Relaxed structures: P63mc CdS(11-20) on P42/mnm MgH2(110)

2 cells of CdS(11-20) on 5 of MgH2(110), with [1-100] along [1-11]; the film is strained by +1.2% and −4.0% in the plane and +2.0% along its normal. The learned potential PET-MAD placed the film on the substrate, for up to three pairs of terminations. DFT then relaxed up to 6 Å on each side of the interface, with the rest of the substrate held and the rest of the film rigid, and the same atoms of each slab alone.

The interface (36 Cd, 120 H, 60 Mg and 36 S atoms), relaxed in r2SCAN+rVV10:
252
Lattice="2.9877 6.3181 0 -11.9507 6.3181 0 0 0 50.4" pbc="T T F"
H -8.951 6.309 6.802
H -5.964 6.309 6.802
H -2.976 6.309 6.802
H 0.012 6.309 6.802
H -8.951 12.627 6.802
Mg -10.447 6.31 7.898
Mg -7.459 6.31 7.898
Mg -4.472 6.31 7.898
Mg -1.484 6.31 7.898
Mg 1.504 6.31 7.898
H -1.49 1.965 8.033
H -7.466 4.335 8.012
H -4.478 4.335 8.012
H -1.491 4.335 8.012
H 1.497 4.335 8.012
H -10.453 8.283 8.033
H -7.466 8.283 8.033
H -4.478 8.283 8.033
H -1.49 8.283 8.033
H -7.466 10.653 8.012
Mg -2.983 3.152 8.26
Mg 0.005 3.152 8.26
Mg -8.959 9.47 8.26
Mg -5.971 9.47 8.26
Mg -2.983 9.47 8.26
H -8.962 6.309 9.316
H -5.975 6.309 9.316
H -2.987 6.309 9.316
H 0.001 6.309 9.316
H -8.962 12.627 9.316
H -5.974 3.158 10.102
H -2.986 3.158 10.102
H 0.001 3.158 10.102
H -8.962 9.476 10.102
H -5.974 9.476 10.102
Mg -8.961 6.312 11.231
Mg -5.973 6.312 11.231
Mg -2.986 6.312 11.231
Mg 0.002 6.312 11.231
Mg -8.961 12.63 11.231
H -1.493 1.239 11.299
Mg -4.482 3.153 11.338
Mg -1.494 3.153 11.338
H -7.468 5.068 11.305
H -4.481 5.068 11.305
H -1.493 5.068 11.305
H 1.494 5.068 11.305
H -10.456 7.557 11.299
H -7.468 7.557 11.299
H -4.481 7.557 11.299
H -1.493 7.557 11.299
Mg -10.457 9.471 11.338
Mg -7.469 9.471 11.338
Mg -4.482 9.471 11.338
H -7.469 11.386 11.305
H -5.975 3.159 12.515
H -2.988 3.159 12.515
H 0 3.159 12.515
H -8.963 9.477 12.515
H -5.975 9.477 12.515
H 0 0 13.207
H -8.963 6.318 13.207
H -5.975 6.318 13.207
H -2.988 6.318 13.207
H 0 6.318 13.207
H -1.494 1.926 14.44
Mg -5.975 3.159 14.44
Mg -2.988 3.159 14.44
Mg 0 3.159 14.44
H -7.469 4.392 14.44
H -4.481 4.392 14.44
H -1.494 4.392 14.44
H 1.494 4.392 14.44
Mg -10.457 6.318 14.44
Mg -7.469 6.318 14.44
Mg -4.482 6.318 14.44
Mg -1.494 6.318 14.44
Mg 1.494 6.318 14.44
H -10.457 8.244 14.44
H -7.469 8.244 14.44
H -4.481 8.244 14.44
H -1.494 8.244 14.44
Mg -8.963 9.477 14.44
Mg -5.975 9.477 14.44
H -7.469 10.71 14.44
H 0 0 15.674
H -8.963 6.318 15.674
H -5.975 6.318 15.674
H -2.988 6.318 15.674
H 0 6.318 15.674
H -5.975 3.159 16.366
H -2.988 3.159 16.366
H 0 3.159 16.366
H -8.963 9.477 16.366
H -5.975 9.477 16.366
Mg 0 0 17.599
H -1.494 1.233 17.599
Mg -4.481 3.159 17.599
Mg -1.494 3.159 17.599
Mg 1.494 3.159 17.599
H -7.469 5.085 17.599
H -4.481 5.085 17.599
H -1.494 5.085 17.599
H 1.494 5.085 17.599
Mg -8.963 6.318 17.599
Mg -5.975 6.318 17.599
Mg -2.988 6.318 17.599
Mg 0 6.318 17.599
H -10.457 7.551 17.599
H -7.469 7.551 17.599
H -4.481 7.551 17.599
H -1.494 7.551 17.599
Mg -7.469 9.477 17.599
Mg -4.482 9.477 17.599
H -7.469 11.403 17.599
H -5.975 3.159 18.833
H -2.988 3.159 18.833
H 0 3.159 18.833
H -8.963 9.477 18.833
H -5.975 9.477 18.833
H 0 0 19.525
H -8.963 6.318 19.525
H -5.975 6.318 19.525
H -2.988 6.318 19.525
H 0 6.318 19.525
Mg -5.96 3.17 20.715
Mg -2.974 3.182 20.723
H -7.476 4.388 20.704
H -4.473 4.398 20.69
Mg -10.446 6.302 20.745
Mg 1.478 6.334 20.737
H -4.473 8.246 20.74
H -1.48 8.249 20.725
Mg -5.983 9.471 20.7
H -1.474 1.934 20.763
Mg 0.009 3.166 20.835
H -1.453 4.402 20.755
H 1.498 4.401 20.802
Mg -7.478 6.298 20.812
Mg -4.485 6.316 20.751
Mg -1.48 6.332 20.755
H -10.469 8.231 20.782
H -7.505 8.233 20.818
Mg -8.999 9.459 20.804
H -7.519 10.696 20.78
H -0.006 0.041 21.943
H -2.958 6.247 21.909
H -5.979 6.274 21.977
H 0.029 6.354 22.037
H -9.022 6.279 22.081
H -5.984 9.568 22.545
H -5.916 3.245 22.601
H -2.958 3.193 22.591
H 0.062 3.151 22.85
H -9.109 9.407 22.859
H -4.4 7.554 23.515
H -4.476 5.127 23.748
H -1.588 7.643 23.719
Mg -4.438 9.444 23.711
Mg -4.442 3.24 23.85
Mg -3.011 6.337 23.778
Mg 2.951 6.317 23.762
H -7.47 7.365 23.792
Mg -7.434 9.31 23.754
Mg -1.572 3.253 23.91
Mg -5.896 6.347 23.927
H -7.588 11.316 23.898
H -1.445 1.292 23.981
H -7.373 5.018 23.952
H -1.495 5.226 23.977
Mg -0.041 6.534 24.013
H 1.447 5.163 24.082
Mg -8.958 6.136 24.105
Mg 1.469 3.186 24.395
H -10.524 7.479 24.357
H -5.859 9.017 24.778
H -3.05 3.385 25.055
H -2.983 9.46 25.1
H -0.397 3.321 25.351
H -8.289 8.894 25.407
S -4.803 6.771 26.395
S -9.094 5.059 26.52
S -0.646 7.082 26.516
Cd -6.702 8.738 26.547
Cd -2.856 8.407 26.649
S 1.787 3.967 26.837
Cd -0.676 4.565 26.808
Cd -8.342 11.821 27.331
Cd -4.326 5.523 28.522
Cd -2.471 1.672 28.551
S -6.009 3.605 28.677
Cd -7.917 5.265 28.73
S -7.675 7.792 28.724
S -2.157 4.191 28.753
Cd -9.975 8.761 28.818
S -0.031 0.92 28.913
Cd -0.783 4.96 30.741
S -4.486 6.863 30.739
S -6.356 10.854 30.734
S -0.486 7.469 30.827
Cd -8.651 11.938 30.85
S 1.509 3.868 30.858
Cd -6.552 8.323 30.911
Cd -2.709 8.673 30.858
S 0.006 0.656 32.92
Cd -2.217 1.907 32.919
S -5.969 3.815 32.92
S -1.944 4.423 32.919
Cd -8.193 5.066 32.919
Cd -4.201 5.61 32.92
S -7.919 7.582 32.919
Cd -10.177 8.769 32.92
S 1.5 3.815 35.037
Cd -0.724 5.066 35.035
S -4.475 6.974 35.037
S -0.45 7.582 35.035
Cd -6.699 8.225 35.035
Cd -2.707 8.769 35.037
S -6.425 10.741 35.035
Cd -8.683 11.928 35.037
S 0.006 0.656 37.154
Cd -2.217 1.907 37.152
S -5.969 3.815 37.154
S -1.944 4.423 37.152
Cd -8.193 5.066 37.152
Cd -4.201 5.61 37.154
S -7.919 7.582 37.152
Cd -10.177 8.769 37.154
Cd -0.676 5.083 39.221
Cd -6.652 8.242 39.221
Cd -2.683 8.726 39.217
Cd -8.658 11.886 39.217
S 1.506 3.78 39.289
S -4.47 6.939 39.289
S -0.407 7.598 39.298
S -6.383 10.757 39.298
S 0.008 0.594 41.345
S -5.968 3.753 41.345
S -1.914 4.465 41.342
S -7.889 7.625 41.342
Cd -2.171 1.95 41.451
Cd -8.147 5.109 41.451
Cd -4.22 5.578 41.452
Cd -10.196 8.737 41.452
Cd -0.232 5.291 43.011
Cd -2.55 8.234 43.004
Cd -6.207 8.45 43.011
Cd -8.526 11.393 43.004
S 1.505 3.677 43.606
S -4.471 6.836 43.606
S -0.263 7.661 43.63
S -6.239 10.82 43.63

The strained slab of P63mc CdS(11-20) alone (36 Cd and 36 S atoms), relaxed in r2SCAN+rVV10:
72
Lattice="2.9877 6.3181 0 -11.9507 6.3181 0 0 0 30.24" pbc="T T F"
S 1.488 3.683 6.55
S -4.487 6.843 6.55
S -0.278 7.668 6.526
S -6.253 10.829 6.525
Cd -0.248 5.297 7.145
Cd -6.222 8.458 7.146
Cd -2.564 8.24 7.154
Cd -8.541 11.399 7.153
Cd -2.187 1.958 8.704
Cd -8.162 5.117 8.705
Cd -4.237 5.587 8.705
Cd -10.211 8.744 8.705
S -0.008 0.601 8.813
S -5.983 3.762 8.814
S -1.931 4.474 8.814
S -7.905 7.631 8.814
S 1.49 3.787 10.869
Cd -0.692 5.091 10.934
S -4.484 6.947 10.87
S -0.423 7.606 10.859
Cd -6.667 8.249 10.934
Cd -2.698 8.735 10.94
S -6.398 10.764 10.859
Cd -8.674 11.893 10.94
S -0.008 0.663 13.004
Cd -2.232 1.914 13.003
S -5.983 3.822 13.004
S -1.958 4.429 13.003
Cd -8.207 5.073 13.003
Cd -4.215 5.617 13.004
S -7.933 7.588 13.003
Cd -10.191 8.776 13.004
S 1.486 3.822 15.121
Cd -0.738 5.073 15.12
S -4.49 6.981 15.121
S -0.464 7.588 15.12
Cd -6.713 8.232 15.12
Cd -2.721 8.776 15.121
S -6.439 10.748 15.12
Cd -8.697 11.935 15.121
S -0.008 0.663 17.238
Cd -2.232 1.914 17.236
S -5.983 3.822 17.238
S -1.958 4.429 17.237
Cd -8.207 5.073 17.236
Cd -4.215 5.617 17.238
S -7.933 7.588 17.237
Cd -10.191 8.776 17.238
Cd -0.691 5.09 19.305
Cd -6.666 8.249 19.305
Cd -2.697 8.733 19.302
Cd -8.672 11.893 19.302
S 1.492 3.787 19.374
S -4.484 6.946 19.374
S -0.421 7.605 19.382
S -6.397 10.764 19.382
S -0.006 0.601 21.429
S -5.982 3.76 21.429
S -1.928 4.472 21.426
S -7.904 7.631 21.426
Cd -2.186 1.957 21.535
Cd -8.161 5.116 21.535
Cd -4.234 5.585 21.536
Cd -10.21 8.744 21.536
Cd -0.246 5.298 23.095
Cd -2.564 8.241 23.088
Cd -6.221 8.457 23.095
Cd -8.54 11.4 23.088
S 1.491 3.684 23.691
S -4.485 6.843 23.691
S -0.278 7.668 23.715
S -6.253 10.827 23.715
